Relaxed surfaces of CuGaSiSe4 (I-4)

Miller indices refer to the conventional cell with roughly a = 5.7 Å, c = 10.4 Å. A slab's termination, or an adsorbate's site, needn't be the most stable one. Unless it was free, the lattice is the bulk crystal's, which may come from another functional.

A (100) slab (4 Cu, 4 Ga, 16 Se and 4 Si atoms), relaxed in r2SCAN+rVV10:
28
Lattice="5.5806 0 0 0 10.2441 0 0 0 25.3087" pbc="T T F"
Se 1.337 6.36 6.933
Se 4.402 9 7.09
Si 0.152 7.573 8.287
Cu 2.499 5.543 8.777
Ga 3.173 9.776 8.903
Se 4.19 1.485 9.806
Se 1.416 3.731 9.828
Se 4.282 6.578 9.831
Se 1.323 8.813 9.931
Cu 5.527 0.052 11.208
Ga 5.579 5.129 11.22
Si 2.773 2.581 11.273
Se 1.394 1.359 12.618
Se 4.172 3.767 12.648
Se 1.397 6.481 12.691
Se 4.199 8.889 12.661
Si 0.018 7.703 14.036
Ga 2.792 0.006 14.088
Cu 2.844 5.174 14.101
Se 1.467 3.691 15.378
Se 4.089 1.456 15.477
Se 4.181 6.607 15.502
Se 1.374 8.853 15.481
Ga 5.198 4.654 16.405
Cu 0.292 0.421 16.532
Si 2.638 2.451 17.022
Se 3.969 3.878 18.218
Se 1.453 1.238 18.376

A (110) slab (4 Cu, 4 Ga, 16 Se and 4 Si atoms), relaxed in r2SCAN+rVV10 with the first 14 atoms held:
28
Lattice="6.4659 0 0 -1.6493 6.252 0 0 0 27.9679" pbc="T T F"
Si 3.233 0 11.027
Se 3.503 2.275 11.016
Se -0.547 5.41 11.038
Cu 0 0 13
Se 0.099 2.401 13.006
Ga 2.408 3.126 13
Se 2.521 5.544 12.994
Se 3.51 2.284 14.984
Si -0.825 3.126 14.973
Se -0.554 5.401 14.962
Ga 0 0 16.946
Se 0.112 2.418 16.94
Cu 2.408 3.126 16.946
Se 2.507 5.527 16.952
Se 3.559 2.129 6.79
Se -0.807 5.376 7.048
Si 5.098 3.319 7.703
Cu 2.798 3.185 8.778
Se 0.312 2.505 9.016
Ga 0.037 0.114 9.075
Se 2.557 5.574 9.068
Si 3.237 0.034 18.92
Se 3.517 2.316 18.942
Se -0.538 5.401 18.93
Cu 6.345 0.399 20.463
Ga 1.917 3.17 20.512
Se 2.537 5.533 20.85
Se 0.189 2.322 21.659

A (100) slab (6 Cu, 6 Ga, 24 Se and 6 Si atoms), relaxed in r2SCAN+rVV10 with the first 18 atoms held:
42
Lattice="5.5806 0 0 0 10.2441 0 0 0 30.8893" pbc="T T F"
Se 1.391 1.387 12.643
Se 4.174 3.735 12.658
Se 1.399 6.509 12.666
Se 4.197 8.858 12.651
Ga 2.79 0 14.049
Cu 2.79 5.122 14.049
Si 0 7.683 14.049
Se 1.407 3.735 15.441
Se 4.182 6.509 15.433
Se 1.383 8.858 15.448
Se 4.189 1.387 15.456
Cu 0 0 16.84
Si 2.79 2.561 16.84
Ga 0 5.122 16.84
Se 1.391 1.387 18.223
Se 4.174 3.735 18.239
Se 1.399 6.509 18.247
Se 4.197 8.858 18.231
Se 1.332 6.361 6.932
Se 4.395 8.99 7.087
Si 0.143 7.566 8.289
Cu 2.488 5.538 8.774
Ga 3.163 9.766 8.895
Se 4.186 1.464 9.815
Se 1.409 3.731 9.834
Se 4.276 6.563 9.829
Se 1.312 8.817 9.928
Cu 5.536 0.052 11.234
Ga 5.573 5.127 11.24
Si 2.774 2.58 11.267
Ga 2.798 0.005 19.649
Si 0.016 7.702 19.622
Cu 2.835 5.174 19.655
Se 1.478 3.695 20.961
Se 4.095 1.441 21.06
Se 4.185 6.586 21.074
Se 1.381 8.853 21.055
Ga 5.208 4.644 21.994
Cu 0.302 0.416 22.115
Si 2.648 2.444 22.6
Se 3.976 3.868 23.802
Se 1.458 1.239 23.958
